Relaxed crystal structures

Sc2Rh3Bi2 (I4/mmm), relaxed in r2SCAN:
{"group": "I4/mmm", "cell": {"a": 3.248, "c": 26.621}, "sites": [["Rh", "2a", 0, 0, 0], ["Sc", "4e", 0, 0, 0.4399], ["Rh", "4e", 0, 0, 0.1188], ["Bi", "4e", 0, 0, 0.3148]]}

Sc2Rh3Pb2 (I4/mmm), relaxed in r2SCAN:
{"group": "I4/mmm", "cell": {"a": 3.243, "c": 26.059}, "sites": [["Rh", "2a", 0, 0, 0], ["Sc", "4e", 0, 0, 0.4382], ["Rh", "4e", 0, 0, 0.1187], ["Pb", "4e", 0, 0, 0.3104]]}

Sc2RhAu2 (I4/mmm), relaxed in r2SCAN:
{"group": "I4/mmm", "cell": {"a": 3.411, "c": 15.246}, "sites": [["Rh", "2a", 0, 0, 0], ["Sc", "4e", 0, 0, 0.399], ["Au", "4e", 0, 0, 0.1957]]}

Y2RhGe6 (Cmce), relaxed in r2SCAN:
{"group": "Cmce", "cell": {"a": 8.095, "b": 7.982, "c": 21.94}, "sites": [["Y", "16g", 0.2497, 0.3768, 0.0841], ["Rh", "8f", 0, 0.126, 0.1402], ["Ge", "16g", 0.2736, 0.1264, 0.1937], ["Ge", "8f", 0, 0.1274, 0.0313], ["Ge", "8f", 0, 0.6209, 0.038], ["Ge", "8f", 0, 0.401, 0.1937], ["Ge", "8f", 0, 0.8513, 0.1933]]}

Sc2Rh3Cd2 (I4/mmm), relaxed in r2SCAN:
{"group": "I4/mmm", "cell": {"a": 3.205, "c": 23.287}, "sites": [["Rh", "2a", 0, 0, 0], ["Sc", "4e", 0, 0, 0.4303], ["Rh", "4e", 0, 0, 0.1338], ["Cd", "4e", 0, 0, 0.2939]]}

Sc2Rh3Hg2 (I4/mmm), relaxed in r2SCAN:
{"group": "I4/mmm", "cell": {"a": 3.199, "c": 24.139}, "sites": [["Rh", "2a", 0, 0, 0], ["Sc", "4e", 0, 0, 0.4325], ["Rh", "4e", 0, 0, 0.1283], ["Hg", "4e", 0, 0, 0.2983]]}

Sc9Rh12Hg5 (Cmmm), relaxed in r2SCAN:
{"group": "Cmmm", "cell": {"a": 4.526, "b": 43.439, "c": 4.525}, "sites": [["Hg", "2a", 0, 0, 0], ["Sc", "2c", 0.5, 0, 0.5], ["Rh", "4j", 0, 0.0389, 0.5], ["Rh", "4i", 0, 0.4611, 0], ["Sc", "4i", 0, 0.0734, 0], ["Sc", "4j", 0, 0.4251, 0.5], ["Rh", "4j", 0, 0.1109, 0.5], ["Rh", "4i", 0, 0.3891, 0], ["Sc", "4i", 0, 0.1485, 0], ["Sc", "4j", 0, 0.3509, 0.5], ["Rh", "4j", 0, 0.1822, 0.5], ["Rh", "4i", 0, 0.3178, 0], ["Hg", "4i", 0, 0.2231, 0], ["Hg", "4j", 0, 0.2767, 0.5]]}

Sc2Rh3Hg2 (P4/mmm), relaxed in r2SCAN:
{"group": "P4/mmm", "cell": {"a": 3.193, "c": 12.622}, "sites": [["Rh", "1a", 0, 0, 0], ["Sc", "2h", 0.5, 0.5, 0.1291], ["Rh", "2g", 0, 0, 0.2444], ["Hg", "2h", 0.5, 0.5, 0.3866]]}

Sc6Rh8Hg3 (P4/mmm), relaxed in r2SCAN:
{"group": "P4/mmm", "cell": {"a": 4.514, "c": 28.799}, "sites": [["Sc", "1a", 0, 0, 0], ["Sc", "1c", 0.5, 0.5, 0], ["Rh", "4i", 0, 0.5, 0.054], ["Hg", "2g", 0, 0, 0.1125], ["Sc", "2h", 0.5, 0.5, 0.1125], ["Rh", "4i", 0, 0.5, 0.1715], ["Sc", "2g", 0, 0, 0.2233], ["Sc", "2h", 0.5, 0.5, 0.2257], ["Rh", "4i", 0, 0.5, 0.2801], ["Sc", "2g", 0, 0, 0.3369], ["Sc", "2h", 0.5, 0.5, 0.3378], ["Rh", "4i", 0, 0.5, 0.3877], ["Hg", "2g", 0, 0, 0.4502], ["Hg", "2h", 0.5, 0.5, 0.4504]]}

Sc2Rh3Bi2 (P4/mmm), relaxed in r2SCAN:
{"group": "P4/mmm", "cell": {"a": 3.242, "c": 14.032}, "sites": [["Rh", "1a", 0, 0, 0], ["Sc", "2h", 0.5, 0.5, 0.1143], ["Rh", "2g", 0, 0, 0.2263], ["Bi", "2h", 0.5, 0.5, 0.3521]]}

Sc2Rh3Pb2 (P4/mmm), relaxed in r2SCAN:
{"group": "P4/mmm", "cell": {"a": 3.257, "c": 13.052}, "sites": [["Rh", "1a", 0, 0, 0], ["Sc", "2h", 0.5, 0.5, 0.1224], ["Rh", "2g", 0, 0, 0.236], ["Pb", "2h", 0.5, 0.5, 0.3743]]}

Sc6Rh8Pb3 (P4/mmm), relaxed in r2SCAN:
{"group": "P4/mmm", "cell": {"a": 4.572, "c": 29.26}, "sites": [["Sc", "1a", 0, 0, 0], ["Sc", "1c", 0.5, 0.5, 0], ["Rh", "4i", 0, 0.5, 0.0532], ["Pb", "2g", 0, 0, 0.1103], ["Sc", "2h", 0.5, 0.5, 0.1108], ["Rh", "4i", 0, 0.5, 0.1676], ["Sc", "2g", 0, 0, 0.2209], ["Sc", "2h", 0.5, 0.5, 0.2221], ["Rh", "4i", 0, 0.5, 0.2747], ["Sc", "2g", 0, 0, 0.3306], ["Sc", "2h", 0.5, 0.5, 0.3309], ["Rh", "4i", 0, 0.5, 0.381], ["Pb", "2g", 0, 0, 0.4437], ["Pb", "2h", 0.5, 0.5, 0.4438]]}

Sc6Rh8Pb3 (P-3m1), relaxed in r2SCAN:
{"group": "P-3m1", "cell": {"a": 4.55, "c": 16.939}, "sites": [["Pb", "2d", "1/3", "2/3", 0.0566], ["Rh", "2d", "2/3", "1/3", 0.122], ["Sc", "2c", 0, 0, 0.1649], ["Rh", "2d", "1/3", "2/3", 0.2282], ["Sc", "2d", "2/3", "1/3", 0.2789], ["Rh", "2c", 0, 0, 0.3306], ["Sc", "2d", "1/3", "2/3", 0.3906], ["Rh", "2d", "2/3", "1/3", 0.4389], ["Pb", "1b", 0, 0, 0.5]]}

Sc6Rh8Pb3 (P3m1), relaxed in r2SCAN:
{"group": "P3m1", "cell": {"a": 4.557, "c": 16.709}, "sites": [["Rh", "1a", 0, 0, 0], ["Pb", "1b", "1/3", "2/3", 0.0657], ["Rh", "1c", "2/3", "1/3", 0.1115], ["Sc", "1a", 0, 0, 0.1758], ["Pb", "1c", "2/3", "1/3", 0.2768], ["Rh", "1a", 0, 0, 0.3415], ["Sc", "1b", "1/3", "2/3", 0.386], ["Rh", "1c", "2/3", "1/3", 0.4475], ["Pb", "1a", 0, 0, 0.5051], ["Rh", "1b", "1/3", "2/3", 0.5636], ["Sc", "1c", "2/3", "1/3", 0.6137], ["Rh", "1a", 0, 0, 0.6736], ["Sc", "1b", "1/3", "2/3", 0.7278], ["Rh", "1c", "2/3", "1/3", 0.7818], ["Sc", "1a", 0, 0, 0.8379], ["Rh", "1b", "1/3", "2/3", 0.8912], ["Sc", "1c", "2/3", "1/3", 0.9501]]}
